Relaxed surfaces of Sr4SiTeSe (Cc)

Miller indices refer to the conventional cell with roughly a = 9.8 Å, b = 13.6 Å, c = 8.4 Å, beta = 125.8°. A slab's termination, or an adsorbate's site, needn't be the most stable one. Unless it was free, the lattice is the bulk crystal's, which may come from another functional.

A (010) slab (4 Se, 4 Si, 16 Sr and 4 Te atoms), relaxed in r2SCAN+rVV10:
28
Lattice="8.3332 0 0 2.6348 7.9414 0 0 0 28.8542" pbc="T T F"
Sr 0.786 1.476 7.815
Se 6.205 1.66 8.655
Sr 4.811 4.472 8.744
Si 4.876 7.442 9.43
Te 1.748 3.981 9.918
Sr 8.028 6.655 9.855
Sr 3.811 1.574 11.105
Sr 7.888 1.736 11.206
Te 6.008 4.297 11.88
Sr 3.389 6.32 11.865
Si 8.807 7.646 12.706
Sr 9.125 4.382 13.645
Se 2.027 1.415 13.686
Sr 6.344 6.694 14.294
Sr 5.027 2.723 14.56
Sr 7.808 0.411 15.209
Se 3.345 5.386 15.168
Si 7.49 3.676 16.148
Te 4.691 0.326 16.974
Sr 2.072 2.349 16.989
Sr 9.206 5.707 17.648
Sr 5.128 5.545 17.749
Te 0.431 0.011 18.936
Sr 6.71 2.684 18.999
Si 3.558 3.471 19.424
Sr 3.493 0.502 20.11
Se 7.522 5.631 20.199
Sr 2.103 5.446 21.039

A (010) slab with H added as an adsorbate (1 H, 4 Se, 4 Si, 16 Sr and 4 Te atoms, net moment 1 μB), relaxed in r2SCAN+rVV10 with the first 14 atoms held:
29
Lattice="8.3332 0 0 2.6348 7.9414 0 0 0 28.8542" pbc="T T F"
Sr 0.786 1.476 6.565
Se 6.205 1.66 7.405
Sr 4.811 4.472 7.494
Si 4.876 7.442 8.18
Sr 8.028 6.655 8.605
Te 1.748 3.981 8.668
Sr 3.811 1.574 9.855
Sr 7.888 1.736 9.956
Te 6.008 4.297 10.63
Sr 3.389 6.32 10.615
Si 8.807 7.646 11.456
Se 2.027 1.415 12.436
Sr 9.125 4.382 12.395
Sr 6.344 6.694 13.044
Sr 5.115 2.684 13.243
Se 3.359 5.279 13.926
Sr 7.847 0.388 14.006
Si 7.506 3.658 14.971
Sr 2.132 2.512 15.508
Te 4.72 0.467 15.645
Sr 9.113 5.803 16.341
Sr 5.049 5.247 16.644
Te 0.712 0.012 17.344
Sr 7.695 2.818 18.296
Si 2.554 3.827 18.335
Sr 3.836 0.868 18.735
Se 7.11 5.804 18.935
H 6.265 1 19.552
Sr 9.887 6.514 19.705

A (010) slab with H added as an adsorbate (1 H, 4 Se, 4 Si, 16 Sr and 4 Te atoms, net moment 1 μB), relaxed in r2SCAN+rVV10 with the first 14 atoms held:
29
Lattice="8.3332 0 0 2.6348 7.9414 0 0 0 28.8542" pbc="T T F"
Sr 0.786 1.476 6.565
Se 6.205 1.66 7.405
Sr 4.811 4.472 7.494
Si 4.876 7.442 8.18
Sr 8.028 6.655 8.605
Te 1.748 3.981 8.668
Sr 3.811 1.574 9.855
Sr 7.888 1.736 9.956
Te 6.008 4.297 10.63
Sr 3.389 6.32 10.615
Si 8.807 7.646 11.456
Se 2.027 1.415 12.436
Sr 9.125 4.382 12.395
Sr 6.344 6.694 13.044
Sr 5.056 2.689 13.267
Se 3.343 5.331 13.905
Sr 7.833 0.396 13.982
Si 7.479 3.666 14.895
Sr 2.096 2.451 15.662
Te 4.678 0.395 15.751
Sr 9.129 5.719 16.395
Sr 5.077 5.507 16.506
Te 0.533 0.053 17.521
Sr 6.73 2.579 17.781
Si 3.187 3.633 18.25
H 3.966 4.78 18.949
Se 7.255 5.539 18.853
Sr 3.596 0.513 18.968
Sr 10.077 5.851 19.813

A (010) slab with H added as an adsorbate (1 H, 4 Se, 4 Si, 16 Sr and 4 Te atoms, net moment 1 μB), relaxed in r2SCAN+rVV10 with the first 14 atoms held:
29
Lattice="8.3332 0 0 2.6348 7.9414 0 0 0 28.8542" pbc="T T F"
Sr 0.786 1.476 6.565
Se 6.205 1.66 7.405
Sr 4.811 4.472 7.494
Si 4.876 7.442 8.18
Sr 8.028 6.655 8.605
Te 1.748 3.981 8.668
Sr 3.811 1.574 9.855
Sr 7.888 1.736 9.956
Te 6.008 4.297 10.63
Sr 3.389 6.32 10.615
Si 8.807 7.646 11.456
Se 2.027 1.415 12.436
Sr 9.125 4.382 12.395
Sr 6.344 6.694 13.044
Sr 5.058 2.686 13.266
Se 3.346 5.33 13.896
Sr 7.831 0.391 13.988
Si 7.474 3.674 14.903
Sr 2.094 2.447 15.668
Te 4.675 0.392 15.757
Sr 9.131 5.716 16.426
Sr 5.087 5.507 16.481
Te 0.505 0.027 17.506
Sr 6.7 2.582 17.792
H 2.259 2.542 18.168
Si 3.251 3.73 18.313
Sr 3.581 0.557 18.949
Se 7.221 5.552 18.862
Sr 10.018 5.974 19.877

A (010) slab with H added as an adsorbate (1 H, 4 Se, 4 Si, 16 Sr and 4 Te atoms, net moment 1 μB), relaxed in r2SCAN+rVV10 with the first 14 atoms held:
29
Lattice="8.3332 0 0 2.6348 7.9414 0 0 0 28.8542" pbc="T T F"
Sr 0.786 1.476 6.565
Se 6.205 1.66 7.405
Sr 4.811 4.472 7.494
Si 4.876 7.442 8.18
Sr 8.028 6.655 8.605
Te 1.748 3.981 8.668
Sr 3.811 1.574 9.855
Sr 7.888 1.736 9.956
Te 6.008 4.297 10.63
Sr 3.389 6.32 10.615
Si 8.807 7.646 11.456
Se 2.027 1.415 12.436
Sr 9.125 4.382 12.395
Sr 6.344 6.694 13.044
Sr 5.048 2.675 13.283
Se 3.348 5.311 13.913
Sr 7.835 0.39 13.977
Si 7.483 3.688 14.904
Sr 2.093 2.455 15.718
Te 4.623 0.389 15.772
Sr 9.108 5.758 16.43
Sr 5.176 5.523 16.451
Te 0.435 0.019 17.343
Sr 6.697 2.596 17.756
Si 3.589 3.388 18.277
Se 7.533 5.633 18.987
Sr 3.118 0.261 19.288
Sr 2.289 5.726 19.796
H 4.033 7.143 20.611

A (010) slab (4 Se, 4 Si, 16 Sr and 4 Te atoms), relaxed in r2SCAN+rVV10 with the first 14 atoms held:
28
Lattice="8.3332 0 0 2.6348 7.9414 0 0 0 28.8542" pbc="T T F"
Sr 0.786 1.476 6.565
Se 6.205 1.66 7.405
Sr 4.811 4.472 7.494
Si 4.876 7.442 8.18
Sr 8.028 6.655 8.605
Te 1.748 3.981 8.668
Sr 3.811 1.574 9.855
Sr 7.888 1.736 9.956
Te 6.008 4.297 10.63
Sr 3.389 6.32 10.615
Si 8.807 7.646 11.456
Se 2.027 1.415 12.436
Sr 9.125 4.382 12.395
Sr 6.344 6.694 13.044
Sr 5.128 2.695 13.269
Sr 7.839 0.381 14.003
Se 3.371 5.3 13.959
Si 7.528 3.677 14.979
Sr 2.145 2.487 15.458
Te 4.694 0.401 15.647
Sr 9.215 5.812 16.384
Sr 5.11 5.242 16.7
Te 3.227 7.913 17.49
Sr 7.934 2.963 18.161
Si 2.725 3.675 18.203
Sr 3.587 0.787 18.644
Se 7.428 5.915 19.044
Sr 2.016 5.926 19.864
